Relaxed structures from a DFT study of BuNH2 adsorbed on amorphous SiO2 with 4.1 Si-CH3 per nm²

They can include metastable forms and reference structures, such as a clean host or a free molecule. Learned potentials proposed many of the starting structures, and made any amorphous part.

A slab (C10H35NO54Si29), relaxed in r2SCAN+rVV10 with the first 34 atoms held:
129
Lattice="12.0481 0 0 -0.1842 12.0409 0 0 0 32" pbc="T T F"
H 6.495 8.504 5
H 1.397 2.37 5.221
H 5.891 4.253 5.189
H 11.44 11.547 5.236
O 0.269 11.591 5.618
O 0.771 2.226 5.933
O 8.161 3.645 6.092
H 10.633 4.226 6.212
Si 6.606 3.958 6.436
Si 6.571 8.685 6.449
Si 0.771 0.764 6.654
O 7.192 10.182 6.744
H 2.94 4.14 6.884
Si 9.444 3.98 7.027
O 5.941 2.668 7.147
O 7.549 7.546 7.092
O 5.076 8.57 7.086
O 2.237 0.405 7.21
O 6.488 5.182 7.481
O 9.145 0.083 7.704
O 11.695 0.874 7.784
O 9.067 5.368 7.81
O 3.884 10.753 7.875
O 9.703 2.679 7.951
Si 7.654 6.183 7.968
Si 7.948 10.878 8
Si 3.326 0.06 8.346
Si 10.2 1.178 8.301
Si 4.285 9.267 8.312
O 8.806 9.659 8.647
O 2.967 8.441 8.835
O 6.863 11.426 9.101
O 5.329 9.28 9.562
O 2.308 11.819 9.685
Si 2.995 4.304 8.334
O 2.983 5.897 8.483
O 4.468 1.165 8.658
Si 5.355 2.519 8.666
O 4.365 3.745 8.985
O 1.776 3.62 9.16
O 7.331 6.453 9.528
Si 2.844 7.032 9.594
O 6.512 2.623 9.814
O 10.329 1.083 9.901
Si 9.224 9.485 10.204
O 1.411 6.829 10.331
O 10.704 10.045 10.44
O 11.706 3.267 10.574
O 4.142 7.028 10.584
Si 1.276 3.338 10.677
O 9.042 7.974 10.716
Si 7.105 11.454 10.711
O 9.015 3.14 10.822
Si 10.438 2.331 10.932
Si 4.981 8.396 10.914
Si 7.569 2.407 11.026
Si 7.705 7.086 10.965
Si 2.026 0.323 11.131
O 7.92 0.839 11.067
O 8.204 10.356 11.093
O 1.977 1.959 11.212
O 0.337 11.866 11.352
O 6.421 7.956 11.513
O 1.645 4.605 11.659
Si 11.459 10.616 11.748
O 5.884 11.217 11.743
Si 1.158 6.166 11.797
O 3.97 9.248 11.848
O 8.063 5.991 12.076
O 0.348 9.376 12.192
O 2.792 11.665 12.25
O 10.738 1.774 12.406
O 11.716 6.211 12.442
O 7.048 2.722 12.537
O 1.95 7.209 12.787
Si 3.385 10.308 12.93
O 10.414 11.198 12.861
H 10.4 4.315 13.17
H 8.922 3.447 13.297
Si 1.162 8.557 13.326
Si 6.001 11.183 13.404
Si 10.323 0.656 13.505
Si 8.576 5.844 13.628
H 7.118 9.067 13.696
H 8.322 10.343 13.711
O 8.762 0.973 13.85
C 9.482 4.242 13.754
O 6.216 0.664 13.929
Si 7.351 1.807 13.893
H 2.588 4.677 13.942
O 2.277 9.578 13.868
O 4.571 10.654 13.943
H 4.324 4.483 14.033
Si 11.327 6.652 14.01
O 9.732 6.961 14.001
C 7.321 10.082 14.042
H 3.928 2.025 14.25
H 2.19 2.215 14.301
O 0.054 8.054 14.381
H 6.311 5.423 14.468
C 3.425 4.678 14.644
H 3.551 6.719 14.647
H 6.744 7.125 14.614
C 7.119 6.107 14.733
H 0.356 0.635 14.787
H 9.748 3.966 14.772
H -0.031 4.404 14.843
C 3.087 2.189 14.933
C 11.352 0.816 15.017
H 7.292 10.085 15.134
C -0.081 5.421 15.232
N 3.439 5.972 15.324
H 2.853 0.076 15.413
H 6.119 3.197 15.445
H 11.268 1.813 15.456
C 7.116 2.751 15.452
H 0.93 5.731 15.515
C 3.235 3.538 15.627
H 7.84 3.53 15.661
H 11.05 0.086 15.771
H 7.368 5.964 15.787
C 3.004 1.032 15.917
H 4.231 6.027 15.955
H 11.361 5.41 16.141
H 2.351 3.743 16.241
H 7.139 2.027 16.27
H 4.083 3.504 16.324
H 3.929 0.949 16.494
H 2.182 1.174 16.625

A slab (C10H35NO54Si29), relaxed in r2SCAN+rVV10 with the first 34 atoms held:
129
Lattice="12.0481 0 0 -0.1842 12.0409 0 0 0 32" pbc="T T F"
H 6.495 8.504 5
H 1.397 2.37 5.221
H 5.891 4.253 5.189
H 11.44 11.547 5.236
O 0.269 11.591 5.618
O 0.771 2.226 5.933
O 8.161 3.645 6.092
H 10.633 4.226 6.212
Si 6.606 3.958 6.436
Si 6.571 8.685 6.449
Si 0.771 0.764 6.654
O 7.192 10.182 6.744
H 2.94 4.14 6.884
Si 9.444 3.98 7.027
O 5.941 2.668 7.147
O 7.549 7.546 7.092
O 5.076 8.57 7.086
O 2.237 0.405 7.21
O 6.488 5.182 7.481
O 9.145 0.083 7.704
O 11.695 0.874 7.784
O 9.067 5.368 7.81
O 3.884 10.753 7.875
O 9.703 2.679 7.951
Si 7.654 6.183 7.968
Si 7.948 10.878 8
Si 3.326 0.06 8.346
Si 10.2 1.178 8.301
Si 4.285 9.267 8.312
O 8.806 9.659 8.647
O 2.967 8.441 8.835
O 6.863 11.426 9.101
O 5.329 9.28 9.562
O 2.308 11.819 9.685
Si 2.996 4.304 8.332
O 2.985 5.898 8.473
O 4.467 1.166 8.658
Si 5.355 2.519 8.666
O 4.363 3.745 8.99
O 1.774 3.625 9.16
O 7.338 6.444 9.533
Si 2.847 7.03 9.587
O 6.509 2.622 9.818
O 10.338 1.091 9.901
Si 9.225 9.481 10.204
O 1.415 6.816 10.325
O 10.703 10.048 10.446
O 11.705 3.282 10.582
O 4.145 7.023 10.57
Si 1.275 3.34 10.676
O 9.045 7.97 10.712
Si 7.108 11.45 10.71
O 9.014 3.143 10.823
Si 10.44 2.338 10.934
Si 4.98 8.39 10.915
Si 7.574 2.399 11.021
Si 7.704 7.086 10.971
Si 2.03 0.317 11.132
O 7.932 0.835 11.057
O 8.206 10.352 11.093
O 1.968 1.954 11.204
O 0.347 11.849 11.365
O 6.427 7.968 11.504
O 1.668 4.599 11.665
O 5.888 11.224 11.743
Si 1.174 6.162 11.796
O 3.966 9.25 11.836
Si 11.46 10.605 11.758
O 8.062 6.012 12.101
H 4.005 4.84 12.233
O 0.327 9.351 12.206
O 2.808 11.672 12.247
O 10.74 1.779 12.406
O 11.733 6.196 12.444
O 7.046 2.703 12.535
O 1.966 7.206 12.778
H 5.352 4.192 12.861
Si 3.393 10.308 12.926
O 10.424 11.2 12.874
N 4.6 4.848 13.052
H 10.359 4.331 13.157
H 8.871 3.484 13.31
Si 1.179 8.548 13.325
Si 6.01 11.173 13.402
Si 10.33 0.661 13.507
H 2.844 2.658 13.505
Si 8.571 5.885 13.658
H 7.112 9.055 13.682
H 8.329 10.324 13.698
O 8.767 0.964 13.846
C 9.455 4.266 13.763
O 6.229 0.65 13.941
Si 7.359 1.796 13.899
O 2.275 9.59 13.858
O 4.579 10.646 13.94
Si 11.346 6.641 14.007
O 9.764 6.977 14.001
C 7.327 10.066 14.03
H 4.447 2.364 14.127
C 3.851 4.421 14.231
C 3.529 2.932 14.313
H 2.932 5.014 14.278
H 6.226 5.865 14.38
O 0.1 8.021 14.402
H 0.357 0.792 14.79
H 9.739 3.977 14.771
H -0.022 4.376 14.803
C 7.168 6.22 14.805
H 2.473 0.488 15.003
C 11.342 0.857 15.025
H 7.08 7.298 14.952
H 4.427 4.704 15.123
H 7.3 10.066 15.123
C 11.957 5.379 15.222
H 6.304 3.467 15.339
C 7.136 2.768 15.445
H 11.159 1.825 15.497
H 0.906 5.68 15.55
C 2.953 2.502 15.658
H 11.116 0.075 15.752
C 2.972 0.989 15.836
H 1.931 2.887 15.764
H 8.007 3.326 15.773
H 7.325 5.771 15.787
H 3.997 0.615 15.851
H 11.323 5.337 16.11
H 6.867 2.058 16.23
H 3.534 2.967 16.464
H 2.478 0.677 16.758

A slab (C10H35NO54Si29), relaxed in r2SCAN+rVV10 with the first 34 atoms held:
129
Lattice="12.0481 0 0 -0.1842 12.0409 0 0 0 32" pbc="T T F"
H 6.495 8.504 5
H 1.397 2.37 5.221
H 5.891 4.253 5.189
H 11.44 11.547 5.236
O 0.269 11.591 5.618
O 0.771 2.226 5.933
O 8.161 3.645 6.092
H 10.633 4.226 6.212
Si 6.606 3.958 6.436
Si 6.571 8.685 6.449
Si 0.771 0.764 6.654
O 7.192 10.182 6.744
H 2.94 4.14 6.884
Si 9.444 3.98 7.027
O 5.941 2.668 7.147
O 7.549 7.546 7.092
O 5.076 8.57 7.086
O 2.237 0.405 7.21
O 6.488 5.182 7.481
O 9.145 0.083 7.704
O 11.695 0.874 7.784
O 9.067 5.368 7.81
O 3.884 10.753 7.875
O 9.703 2.679 7.951
Si 7.654 6.183 7.968
Si 7.948 10.878 8
Si 3.326 0.06 8.346
Si 10.2 1.178 8.301
Si 4.285 9.267 8.312
O 8.806 9.659 8.647
O 2.967 8.441 8.835
O 6.863 11.426 9.101
O 5.329 9.28 9.562
O 2.308 11.819 9.685
Si 2.994 4.301 8.334
O 2.981 5.895 8.488
O 4.468 1.166 8.658
Si 5.357 2.518 8.667
O 4.364 3.744 8.99
O 1.774 3.613 9.155
O 7.333 6.448 9.531
Si 2.841 7.032 9.596
O 6.51 2.622 9.817
O 10.339 1.09 9.901
Si 9.223 9.482 10.204
O 1.412 6.822 10.34
O 10.703 10.044 10.444
O 11.704 3.276 10.579
O 4.14 7.03 10.586
Si 1.273 3.334 10.673
O 9.043 7.971 10.711
Si 7.11 11.457 10.71
O 9.014 3.145 10.825
Si 10.437 2.337 10.935
Si 4.983 8.399 10.913
O 7.94 0.839 11.047
Si 7.572 2.402 11.028
Si 7.704 7.085 10.969
Si 2.029 0.317 11.132
O 8.202 10.351 11.093
O 1.971 1.953 11.21
O 0.347 11.846 11.364
O 6.421 7.961 11.509
O 1.667 4.594 11.655
O 5.89 11.237 11.747
Si 1.179 6.154 11.809
O 3.972 9.252 11.844
Si 11.459 10.603 11.755
O 8.056 6.012 12.099
O 0.329 9.349 12.204
O 2.809 11.672 12.245
O 10.74 1.778 12.409
H 4.271 4.533 12.432
O 7.046 2.697 12.536
O 11.749 6.177 12.48
O 1.976 7.21 12.782
Si 3.396 10.313 12.93
O 10.421 11.196 12.868
H 4.179 6.028 13.044
H 10.358 4.318 13.224
H 8.838 3.519 13.306
N 4.409 5.07 13.282
Si 1.179 8.55 13.327
Si 6.009 11.19 13.409
Si 10.321 0.655 13.503
H 3.277 2.608 13.525
Si 8.563 5.904 13.658
H 7.126 9.075 13.66
H 8.331 10.349 13.712
O 8.757 0.951 13.83
C 9.428 4.278 13.791
Si 7.357 1.803 13.902
O 2.278 9.591 13.859
O 4.581 10.65 13.943
O 6.218 0.664 13.955
Si 11.331 6.654 14.027
O 9.754 7.009 13.975
C 7.329 10.081 14.03
H 2.459 4.851 14.161
C 3.513 4.582 14.328
O 0.106 8.026 14.407
C 3.611 3.074 14.461
H 6.268 5.705 14.471
H 4.659 2.793 14.579
H 0.341 0.702 14.812
H 9.655 3.978 14.81
C 7.162 6.241 14.802
H 6.931 7.308 14.8
H 2.646 0.497 14.862
H 11.955 4.406 14.917
C 11.327 0.833 15.028
H 7.292 10.059 15.122
H 6.75 3.749 15.293
H 3.806 5.054 15.275
C 11.867 5.42 15.303
H 11.191 1.819 15.478
H 1.743 2.771 15.487
C 7.204 2.774 15.461
C 2.801 2.519 15.624
H 0.794 5.723 15.688
H 11.045 0.08 15.767
C 2.961 1.013 15.773
H 7.41 5.963 15.829
H 4.006 0.742 15.936
H 8.16 2.919 15.962
H 6.553 2.213 16.134
H 11.173 5.404 16.147
H 2.371 0.619 16.602
H 3.113 3.016 16.551

A slab (C10H35NO54Si29), relaxed in r2SCAN+rVV10 with the first 34 atoms held:
129
Lattice="12.0481 0 0 -0.1842 12.0409 0 0 0 32" pbc="T T F"
H 6.495 8.504 5
H 1.397 2.37 5.221
H 5.891 4.253 5.189
H 11.44 11.547 5.236
O 0.269 11.591 5.618
O 0.771 2.226 5.933
O 8.161 3.645 6.092
H 10.633 4.226 6.212
Si 6.606 3.958 6.436
Si 6.571 8.685 6.449
Si 0.771 0.764 6.654
O 7.192 10.182 6.744
H 2.94 4.14 6.884
Si 9.444 3.98 7.027
O 5.941 2.668 7.147
O 7.549 7.546 7.092
O 5.076 8.57 7.086
O 2.237 0.405 7.21
O 6.488 5.182 7.481
O 9.145 0.083 7.704
O 11.695 0.874 7.784
O 9.067 5.368 7.81
O 3.884 10.753 7.875
O 9.703 2.679 7.951
Si 7.654 6.183 7.968
Si 7.948 10.878 8
Si 3.326 0.06 8.346
Si 10.2 1.178 8.301
Si 4.285 9.267 8.312
O 8.806 9.659 8.647
O 2.967 8.441 8.835
O 6.863 11.426 9.101
O 5.329 9.28 9.562
O 2.308 11.819 9.685
Si 3.001 4.308 8.333
O 3.009 5.902 8.474
O 4.471 1.163 8.659
Si 5.358 2.516 8.667
O 4.364 3.739 8.988
O 1.773 3.645 9.164
O 7.336 6.454 9.53
Si 2.856 7.03 9.589
O 6.512 2.624 9.819
O 10.334 1.085 9.901
Si 9.222 9.482 10.203
O 1.419 6.811 10.317
O 10.702 10.053 10.424
O 11.707 3.274 10.581
O 4.143 7.033 10.59
Si 1.278 3.346 10.679
O 9.046 7.973 10.72
Si 7.104 11.452 10.713
O 9.018 3.138 10.822
Si 10.441 2.331 10.933
Si 4.984 8.401 10.92
Si 7.571 2.406 11.03
Si 7.705 7.087 10.97
Si 2.026 0.329 11.126
O 7.919 0.838 11.066
O 8.206 10.356 11.093
O 1.979 1.963 11.2
O 0.337 11.871 11.347
O 6.427 7.967 11.51
O 1.654 4.601 11.677
Si 11.458 10.619 11.73
Si 1.168 6.163 11.786
O 3.969 9.259 11.846
O 5.888 11.214 11.75
O 8.054 5.992 12.084
O 0.344 9.372 12.162
O 2.794 11.678 12.245
O 10.746 1.765 12.403
O 11.726 6.217 12.429
O 7.061 2.721 12.546
O 1.95 7.224 12.768
Si 3.386 10.322 12.925
O 10.42 11.187 12.856
H 10.44 4.312 13.126
H 8.956 3.45 13.267
Si 1.159 8.572 13.302
Si 5.999 11.182 13.413
Si 10.331 0.644 13.498
Si 8.597 5.835 13.626
C 9.528 4.241 13.718
H 8.298 10.271 13.681
O 8.769 0.951 13.837
H 7.039 9.043 13.796
O 6.222 0.666 13.932
Si 7.366 1.798 13.895
O 2.265 9.595 13.853
H 3.859 2.124 13.972
H 2.141 2.508 13.977
Si 11.33 6.664 13.989
O 9.743 6.975 13.976
O 4.559 10.671 13.95
C 7.301 10.068 14.064
H 4.456 4.595 14.195
H 2.762 5.003 14.177
H 3.477 7.233 14.265
O 0.067 8.059 14.37
C 2.998 2.298 14.622
H 9.799 3.956 14.732
H 6.452 5.272 14.651
H 6.695 6.993 14.677
H 0.361 0.638 14.788
H 0.027 4.426 14.814
C 3.589 4.748 14.849
C 7.209 6.04 14.806
C 11.354 0.807 15.015
N 4.15 7.13 15.013
H 2.803 1.366 15.158
C 11.956 5.429 15.223
H 7.316 10.137 15.155
H 11.258 1.801 15.456
C 7.182 2.716 15.476
H 6.183 3.151 15.53
C 3.251 3.455 15.58
H 0.882 5.769 15.578
H 4.083 7.96 15.59
H 7.907 3.498 15.667
H 11.053 0.072 15.764
C 3.851 5.921 15.779
H 7.557 5.976 15.84
H 11.299 5.365 16.094
H 2.368 3.616 16.209
H 7.255 1.973 16.274
H 4.064 3.198 16.268
H 4.71 5.69 16.422
H 2.986 6.034 16.454
